Relaxed point defects in InMgAlS4 (Pnma)

Each is one defect in a periodic cell, named by the atoms that it adds and removes. Nearby atoms may have rearranged, and its site needn't be the most stable one. Unless it was free, the lattice is the bulk crystal's, which may come from another functional.

F in place of one S atom (Al8FIn8Mg8S31, charge -1), relaxed in r2SCAN+rVV10:
56
Lattice="0 7.5437 -6.0873 0 7.5437 6.0873 12.7749 0 0" pbc="T T T"
In 12.715 7.544 -6.078
S 4.404 7.704 -4.626
S 10.542 7.667 -4.572
S 0.848 9.425 -4.497
S 7.563 5.769 -4.387
Al 11.533 9.426 -3.576
In 6.339 3.867 -3.055
Mg 9.759 5.668 -3.081
Mg 3.024 9.428 -3.108
In 6.57 7.931 -2.977
In 6.608 10.898 -3
Al 1.154 5.633 -2.499
S 8.51 3.912 -1.573
S 11.842 5.649 -1.577
S 2.094 3.85 -1.494
S 5.507 5.785 -1.497
S 2.117 7.418 -1.547
S 4.921 9.429 -1.487
S 2.115 11.435 -1.547
S 5.511 13.068 -1.499
S 8.621 7.438 -1.407
S 8.64 11.432 -1.404
S 11.508 1.883 -1.338
S 11.571 9.427 -1.345
Al 7.549 5.673 -0.523
Al 7.548 13.185 -0.524
Mg 9.128 1.89 -0.1
In 12.716 3.763 0.008
Mg 3.47 5.624 0.023
In 0.008 7.535 -0.015
In 0.012 11.318 -0.013
Mg 3.477 13.231 0.019
Mg 9.35 9.433 0.052
Al 5.383 1.891 0.429
F 7.168 1.9 0.443
Al 5.095 9.425 0.663
S 1.186 5.637 1.352
S 1.191 13.219 1.354
S 4.396 3.612 1.461
S 10.542 3.641 1.514
S 10.658 7.64 1.545
S 7.226 9.427 1.49
S 10.665 11.22 1.547
S 4.176 7.592 1.602
S 0.909 9.424 1.577
S 4.174 11.259 1.6
S 7.567 5.538 1.699
Al 11.611 9.427 2.521
Mg 9.761 5.651 3.009
In 6.337 7.441 3.038
Mg 2.934 9.426 3.124
Al 1.157 5.677 3.588
S 5.162 9.431 4.313
S 11.846 5.662 4.508
S 8.506 7.408 4.517
S 2.098 7.459 4.597

F in place of one S atom (Al8FIn8Mg8S31, charge -3), loosely relaxed in r2SCAN+rVV10:
56
Lattice="0 7.5437 -6.0873 0 7.5437 6.0873 12.7749 0 0" pbc="T T T"
In 0.061 7.563 -6.067
S 10.663 7.636 -4.605
S 4.112 7.745 -4.621
S 0.91 9.438 -4.475
S 7.561 5.771 -4.367
Al 11.581 9.433 -3.622
Mg 9.751 5.688 -3.083
Mg 3.132 9.429 -2.942
In 6.378 7.867 -2.721
In 6.467 10.923 -2.691
Al 1.211 5.63 -2.525
S 8.609 3.845 -1.659
S 2.149 3.838 -1.553
S 11.914 5.63 -1.614
S 2.154 7.392 -1.539
S 2.138 11.465 -1.541
S 11.649 1.884 -1.369
S 11.602 9.434 -1.386
S 5.55 13.354 -1.376
S 5.547 5.455 -1.33
S 8.822 7.287 -1.322
S 8.87 11.6 -1.309
F 4.243 9.441 -1.154
Al 7.649 5.56 -0.493
Al 7.644 13.298 -0.506
Mg 9.345 1.888 -0.182
In 0.014 7.537 -0.054
In 0.037 3.766 0.013
Mg 9.369 9.432 -0.044
In 0.006 11.338 -0.041
Mg 3.502 13.334 0.036
Mg 3.496 5.508 0.068
Al 4.999 9.438 0.404
Al 5.238 1.9 0.499
S 7.359 1.875 1.143
S 7.147 9.433 1.233
S 1.212 5.668 1.334
S 1.227 13.198 1.333
S 4.148 3.585 1.526
S 10.656 3.686 1.485
S 4.213 7.62 1.474
S 10.718 7.658 1.539
S 0.973 9.432 1.527
S 4.207 11.246 1.482
S 10.718 11.209 1.555
S 7.574 5.531 1.732
Al 11.695 9.432 2.494
In 6.393 7.477 2.949
Mg 9.761 5.654 3.006
In 6.399 11.372 2.955
Mg 3.046 9.433 3.053
Al 1.203 5.689 3.563
S 5.234 9.434 4.302
S 8.597 7.48 4.429
S 11.915 5.707 4.486
S 2.154 7.478 4.521

F in place of one S atom (Al8FIn8Mg8S31, charge -2, atomic moments summing to 0.7 μB), loosely relaxed in r2SCAN+rVV10:
56
Lattice="0 7.5437 -6.0873 0 7.5437 6.0873 12.7749 0 0" pbc="T T T"
In 0.053 7.553 -6.058
S 10.666 7.641 -4.603
S 4.213 7.721 -4.553
S 0.932 9.433 -4.475
S 7.557 5.779 -4.381
Al 11.602 9.431 -3.615
Mg 9.766 5.683 -3.097
Mg 3.123 9.429 -2.911
In 6.459 7.918 -2.804
In 6.48 10.92 -2.792
Al 1.206 5.635 -2.51
S 8.576 3.87 -1.65
S 11.903 5.629 -1.599
S 2.159 3.85 -1.527
S 2.153 7.404 -1.529
S 2.146 11.454 -1.528
S 11.656 1.885 -1.375
S 5.532 5.616 -1.407
S 8.75 7.343 -1.387
S 11.606 9.432 -1.379
S 8.764 11.528 -1.385
S 5.535 13.232 -1.421
F 4.31 9.431 -1.143
Al 7.621 5.599 -0.517
Al 7.619 13.264 -0.522
Mg 9.387 1.888 -0.201
In 0.044 3.769 0.024
In 0.017 7.533 -0.042
Mg 9.376 9.432 -0.028
In 0.013 11.333 -0.036
Mg 3.496 5.536 0.067
Mg 3.499 13.314 0.056
Al 5.259 1.89 0.502
Al 4.982 9.432 0.457
S 7.398 1.888 1.137
S 7.142 9.432 1.245
S 1.222 5.667 1.349
S 1.228 13.196 1.348
S 10.666 3.679 1.485
S 4.199 7.612 1.513
S 10.694 7.654 1.528
S 0.957 9.43 1.537
S 4.195 11.247 1.515
S 10.694 11.212 1.536
S 4.22 3.594 1.552
S 7.563 5.531 1.71
Al 11.67 9.432 2.487
Mg 9.769 5.648 2.99
In 6.385 7.472 2.954
In 6.385 11.384 2.96
Mg 3.013 9.431 3.086
Al 1.202 5.682 3.578
S 5.225 9.432 4.323
S 8.57 7.454 4.437
S 11.902 5.695 4.494
S 2.161 7.466 4.558

F in place of one S atom (Al8FIn8Mg8S31, atomic moments summing to 0.6 μB), loosely relaxed in r2SCAN+rVV10:
56
Lattice="0 7.5437 -6.0873 0 7.5437 6.0873 12.7749 0 0" pbc="T T T"
F 4.347 7.695 -5.323
S 10.627 7.667 -4.556
S 0.908 9.463 -4.469
S 7.623 5.576 -4.442
Al 11.584 9.453 -3.574
Mg 9.79 5.663 -3.079
In 6.368 11.193 -3.081
In 6.364 7.455 -2.943
Mg 2.829 9.628 -2.782
Al 1.194 5.7 -2.489
S 8.58 3.834 -1.556
S 11.883 5.696 -1.58
S 5.109 9.443 -1.642
S 8.516 11.337 -1.564
S 2.128 3.904 -1.505
S 8.534 7.38 -1.485
S 2.179 7.474 -1.52
S 5.484 13.152 -1.504
S 2.147 11.567 -1.436
S 11.575 1.91 -1.348
S 5.496 5.481 -1.324
S 11.6 9.473 -1.345
Al 7.574 13.127 -0.571
Al 7.596 5.57 -0.514
Mg 9.332 1.853 -0.059
In 12.756 0.043 0.025
In 12.762 3.801 0.007
In 0.008 7.58 -0.006
Mg 9.364 9.406 -0.035
In 0.009 11.383 0.042
Mg 3.5 13.45 0.036
Mg 3.42 5.609 0.071
Al 5.162 1.704 0.476
Al 5.185 9.46 0.571
S 7.225 1.8 1.377
S 1.202 5.685 1.371
S 1.28 13.302 1.373
S 4.154 3.411 1.535
S 10.63 3.685 1.512
S 4.229 7.644 1.525
S 10.659 7.657 1.536
S 7.288 9.39 1.454
S 10.663 11.236 1.525
S 0.922 9.469 1.572
S 4.263 11.276 1.551
S 7.568 5.576 1.71
Al 11.615 9.448 2.508
Mg 9.785 5.643 3.013
In 6.38 7.497 3.019
In 6.424 11.295 3.038
Mg 2.99 9.488 3.066
Al 1.153 5.746 3.601
S 5.196 9.389 4.354
S 11.853 5.695 4.533
S 8.528 7.388 4.545
S 2.104 7.538 4.568

F in place of one S atom (Al8FIn8Mg8S31, charge +1), loosely relaxed in r2SCAN+rVV10:
56
Lattice="0 7.5437 -6.0873 0 7.5437 6.0873 12.7749 0 0" pbc="T T T"
S 10.625 7.608 -4.578
F 4.155 8.346 -4.643
S 0.902 9.393 -4.553
S 7.549 5.676 -4.371
Al 11.594 9.397 -3.606
Mg 9.823 5.604 -3.092
Mg 2.985 9.389 -3.129
In 6.362 11.335 -2.999
In 6.684 7.614 -2.858
Al 1.206 5.614 -2.536
S 5.176 9.371 -1.734
S 11.893 5.629 -1.62
S 2.171 7.425 -1.607
S 2.065 11.321 -1.629
S 2.158 3.844 -1.531
S 8.494 3.811 -1.52
S 5.505 5.715 -1.516
S 8.499 11.396 -1.501
S 11.583 1.861 -1.371
S 8.665 7.37 -1.406
S 11.561 9.411 -1.375
S 5.466 13.229 -1.397
Al 7.57 5.589 -0.514
Al 7.574 13.203 -0.519
Mg 3.304 12.908 -0.158
In 12.765 7.531 -0.052
Mg 9.364 1.837 -0.038
In 12.769 3.753 -0.027
Mg 3.399 5.697 -0.013
Mg 9.386 9.445 0.023
In 12.754 11.291 -0.016
Al 5.192 9.393 0.527
Al 5.11 2.002 0.575
S 1.18 5.659 1.308
S 1.241 13.184 1.316
S 7.192 1.818 1.467
S 10.62 3.633 1.502
S 4.247 7.625 1.532
S 10.642 7.618 1.514
S 0.91 9.404 1.541
S 7.269 9.418 1.466
S 4.234 11.183 1.499
S 10.641 11.193 1.524
S 4.241 3.792 1.553
S 7.568 5.626 1.71
Al 11.611 9.392 2.49
Mg 9.802 5.63 2.994
In 6.363 11.301 3.046
In 6.376 7.541 3.058
Mg 2.946 9.388 3.077
Al 1.144 5.633 3.535
S 5.14 9.414 4.445
S 11.856 5.631 4.503
S 2.159 7.366 4.566
S 8.514 7.428 4.552
In 12.771 7.517 6.058

F in place of one S atom (Al8FIn8Mg8S31, charge +1), loosely relaxed in HSE06:
56
Lattice="0 7.5437 -6.0873 0 7.5437 6.0873 12.7749 0 0" pbc="T T T"
S 10.631 7.613 -4.58
F 4.16 8.353 -4.647
S 0.899 9.398 -4.551
S 7.184 9.361 -4.618
S 7.549 5.678 -4.369
Al 11.595 9.399 -3.608
Mg 9.823 5.601 -3.094
Mg 2.987 9.388 -3.128
In 6.363 11.335 -3.003
In 6.694 7.62 -2.85
Al 1.2 5.618 -2.532
S 5.176 9.377 -1.731
S 11.89 5.635 -1.612
S 2.159 7.426 -1.597
S 2.052 11.318 -1.641
S 8.493 3.816 -1.525
S 2.151 3.85 -1.53
S 5.507 5.713 -1.525
S 8.493 11.399 -1.502
S 11.58 1.854 -1.37
S 8.681 7.358 -1.391
S 11.568 9.412 -1.373
S 5.464 13.222 -1.41
Al 7.564 5.585 -0.517
Al 7.564 13.201 -0.52
Mg 3.296 12.894 -0.17
Mg 9.366 1.838 -0.035
In 12.767 3.751 -0.03
Mg 3.396 5.699 -0.015
In 12.764 7.53 -0.046
Mg 9.396 9.447 0.028
In 12.756 11.296 -0.016
Al 5.196 9.396 0.533
Al 5.11 2.007 0.573
S 1.179 5.651 1.307
S 1.246 13.176 1.318
S 10.627 3.634 1.5
S 4.251 7.629 1.534
S 10.647 7.619 1.515
S 0.911 9.407 1.533
S 7.271 9.42 1.469
S 4.236 11.183 1.504
S 10.652 11.188 1.525
S 4.241 3.792 1.559
S 7.566 5.628 1.708
Al 11.619 9.389 2.489
Mg 9.792 5.63 2.995
In 6.365 11.302 3.043
In 6.376 7.544 3.057
Mg 2.948 9.389 3.076
Al 1.139 5.633 3.535
S 5.139 9.421 4.441
S 11.853 5.631 4.498
S 2.156 7.359 4.564
S 8.507 7.424 4.557
In 0 7.511 6.06

F in place of one S atom (Al8FIn8Mg8S31, atomic moments summing to 0.6 μB), relaxed in HSE06:
56
Lattice="0 7.5437 -6.0873 0 7.5437 6.0873 12.7749 0 0" pbc="T T T"
F 4.349 7.707 -5.326
S 10.632 7.669 -4.557
S 0.907 9.465 -4.478
S 7.626 5.585 -4.446
Al 11.591 9.453 -3.579
Mg 9.783 5.664 -3.076
In 6.37 11.184 -3.084
In 6.379 7.464 -2.929
Mg 2.827 9.632 -2.781
Al 1.189 5.705 -2.485
S 8.574 3.838 -1.553
S 11.88 5.696 -1.578
S 5.101 9.448 -1.638
S 8.515 11.339 -1.575
S 2.118 3.906 -1.507
S 8.547 7.372 -1.466
S 2.172 7.475 -1.511
S 5.483 13.142 -1.509
S 11.582 1.91 -1.352
S 2.141 11.566 -1.431
S 5.487 5.479 -1.33
S 11.597 9.47 -1.347
Al 7.57 13.122 -0.576
Al 7.585 5.569 -0.515
Mg 9.342 1.856 -0.058
In 12.757 0.037 0.027
In 12.761 3.803 0.009
In 0.007 7.578 -0.005
Mg 9.368 9.414 -0.033
In 0.009 11.379 0.041
Mg 3.494 13.453 0.028
Mg 3.412 5.608 0.07
Al 5.163 1.708 0.475
Al 5.192 9.462 0.575
S 7.228 1.799 1.369
S 1.202 5.686 1.374
S 1.283 13.29 1.375
S 4.156 3.409 1.542
S 10.635 3.685 1.517
S 4.233 7.648 1.519
S 10.658 7.658 1.524
S 7.29 9.388 1.462
S 10.674 11.235 1.53
S 4.268 11.276 1.547
S 0.926 9.465 1.569
S 7.568 5.573 1.712
Al 11.62 9.441 2.5
Mg 9.78 5.648 3.016
In 6.378 7.495 3.02
In 6.425 11.3 3.033
Mg 2.998 9.488 3.061
Al 1.145 5.739 3.605
S 5.199 9.395 4.352
S 11.85 5.693 4.539
S 8.519 7.387 4.553
S 2.096 7.532 4.561

F in place of one S atom (Al8FIn8Mg8S31, charge -1), relaxed in HSE06:
56
Lattice="0 7.5437 -6.0873 0 7.5437 6.0873 12.7749 0 0" pbc="T T T"
F 3.832 8.775 -4.932
S 10.658 7.645 -4.574
S 0.893 9.457 -4.49
S 7.65 5.578 -4.378
In 5.302 6.876 -3.659
Al 11.586 9.431 -3.582
Mg 3.061 9.627 -3.14
Mg 9.767 5.74 -2.996
In 6.519 11.101 -2.976
Al 1.236 5.641 -2.489
S 5.175 9.285 -1.75
S 11.924 5.661 -1.587
S 2.194 7.452 -1.579
S 2.158 3.851 -1.498
S 8.6 3.855 -1.507
S 8.639 7.402 -1.458
S 2.079 11.396 -1.549
S 8.599 11.357 -1.495
S 5.523 5.444 -1.359
S 5.534 13.135 -1.404
S 11.574 1.874 -1.338
S 11.614 9.432 -1.35
Al 7.62 5.688 -0.556
Al 7.617 13.127 -0.494
Mg 3.416 12.971 -0.052
In 0.031 0.018 0.01
Mg 9.251 1.871 0.011
In 12.757 3.771 -0.008
Mg 3.448 5.713 0.025
In 0.045 7.552 -0.023
Mg 9.392 9.279 -0.022
In 12.748 11.336 0.032
Al 5.121 2.243 0.499
Al 5.212 9.384 0.47
S 7.103 1.748 1.395
S 1.198 5.662 1.351
S 1.274 13.212 1.36
S 10.626 3.665 1.531
S 4.259 7.639 1.536
S 7.29 9.332 1.45
S 4.295 11.16 1.519
S 10.722 7.625 1.563
S 0.953 9.434 1.569
S 10.678 11.199 1.554
S 4.332 3.974 1.661
S 7.603 5.567 1.708
Al 11.653 9.424 2.517
Mg 9.781 5.659 3.014
In 6.396 7.425 3.035
Mg 3.027 9.423 3.066
In 6.515 11.21 3.067
Al 1.168 5.676 3.585
S 5.189 9.389 4.39
S 11.871 5.672 4.524
S 2.181 7.406 4.598
S 8.532 7.39 4.585
